Relaxed structures: Fm-3m Ir(110) on I4/mmm WSi2(101)

4 cells of Ir(110) on 3 of WSi2(101), with [1-12] along [11-1]; the film is strained by +2.4% and −4.8% in the plane and +0.9% along its normal. The learned potential PET-MAD placed the film on the substrate, for up to three pairs of terminations. DFT then relaxed up to 6 Å on each side of the interface, with the rest of the substrate held and the rest of the film rigid, and the same atoms of each slab alone.

The interface (Ir36Si24W12), relaxed in r2SCAN+rVV10:
72
Lattice="-1.6018 4.2138 0 -8.009 -4.2138 0 0 0 38.4" pbc="T T F"
Si -6.404 -1.161 7.657
Si -3.2 -1.161 7.657
Si -1.598 3.053 7.657
W -8.007 0.613 8.601
W -4.803 0.613 8.601
W -1.599 0.613 8.601
Si -8.006 -1.814 9.498
Si -4.803 -1.814 9.498
Si -3.201 2.4 9.498
Si -6.405 -0.004 10.489
Si -3.202 -0.004 10.489
Si -1.6 4.21 10.489
W -6.407 -2.421 11.52
W -4.805 1.793 11.52
W -1.602 1.793 11.52
Si -8.008 -0.623 12.48
Si -4.805 -0.623 12.48
Si -1.601 -0.623 12.48
Si -8.027 -3.026 13.475
Si -6.407 1.19 13.458
Si -3.193 1.189 13.474
W -6.416 -1.216 14.449
W -3.182 -1.216 14.456
W -1.611 2.993 14.488
Si -8.033 0.574 15.427
Si -4.777 0.583 15.447
Si -1.602 0.562 15.507
Si -4.747 -1.837 16.333
Si -8.015 -1.857 16.46
Si -3.246 2.397 16.551
W -6.381 -0.048 17.311
W -9.554 -0.089 17.443
W -3.317 -0.055 17.477
Si -6.247 -2.356 18.102
Si -1.565 1.584 18.355
Si -5.054 1.717 18.585
Ir -4.965 -1.084 19.765
Ir -6.598 -3.354 20.037
Ir -3.287 0.962 19.975
Ir -1.755 3.1 20.053
Ir -7.302 -1.176 21.325
Ir -2.525 -1.145 21.341
Ir -5.759 0.991 21.299
Ir -0.933 0.993 21.394
Ir -4.954 -1.125 22.636
Ir -6.502 -3.258 22.701
Ir -3.356 0.958 22.693
Ir -1.755 3.078 22.722
Ir -5.737 0.972 24.049
Ir -7.338 -1.146 24.071
Ir -2.539 -1.137 24.067
Ir -0.93 0.966 24.079
Ir -6.536 -3.246 25.44
Ir -4.934 -1.139 25.44
Ir -3.333 0.967 25.44
Ir -1.731 3.074 25.44
Ir -7.337 -1.14 26.767
Ir -2.532 -1.14 26.767
Ir -5.735 0.967 26.767
Ir -0.93 0.967 26.767
Ir -6.531 -3.246 28.153
Ir -4.929 -1.139 28.153
Ir -3.327 0.967 28.153
Ir -1.725 3.074 28.153
Ir -7.331 -1.14 29.555
Ir -2.526 -1.141 29.555
Ir -5.729 0.966 29.555
Ir -0.924 0.966 29.555
Ir -6.529 -3.248 30.777
Ir -4.927 -1.141 30.777
Ir -3.325 0.966 30.777
Ir -1.724 3.073 30.777

The strained slab of Fm-3m Ir(110) alone (Ir36), relaxed in r2SCAN+rVV10:
36
Lattice="-1.6018 4.2138 0 -8.009 -4.2138 0 0 0 24" pbc="T T F"
Ir -6.502 -3.286 6.655
Ir -4.9 -1.179 6.655
Ir -3.298 0.928 6.655
Ir -1.696 3.035 6.654
Ir -7.303 -1.179 7.873
Ir -2.498 -1.179 7.873
Ir -5.701 0.928 7.873
Ir -0.896 0.928 7.873
Ir -6.503 -3.285 9.296
Ir -4.901 -1.179 9.296
Ir -3.299 0.928 9.296
Ir -1.697 3.035 9.296
Ir -7.303 -1.178 10.656
Ir -2.497 -1.179 10.656
Ir -5.701 0.929 10.656
Ir -0.896 0.929 10.656
Ir -6.503 -3.285 12.008
Ir -4.902 -1.178 12.008
Ir -3.3 0.929 12.008
Ir -1.698 3.036 12.008
Ir -7.304 -1.179 13.335
Ir -2.499 -1.179 13.335
Ir -5.703 0.928 13.335
Ir -0.897 0.928 13.335
Ir -6.498 -3.285 14.721
Ir -4.896 -1.178 14.721
Ir -3.294 0.929 14.721
Ir -1.692 3.036 14.721
Ir -7.298 -1.179 16.124
Ir -2.493 -1.179 16.124
Ir -5.697 0.928 16.124
Ir -0.891 0.928 16.124
Ir -6.496 -3.286 17.345
Ir -4.894 -1.179 17.345
Ir -3.293 0.927 17.345
Ir -1.691 3.034 17.345
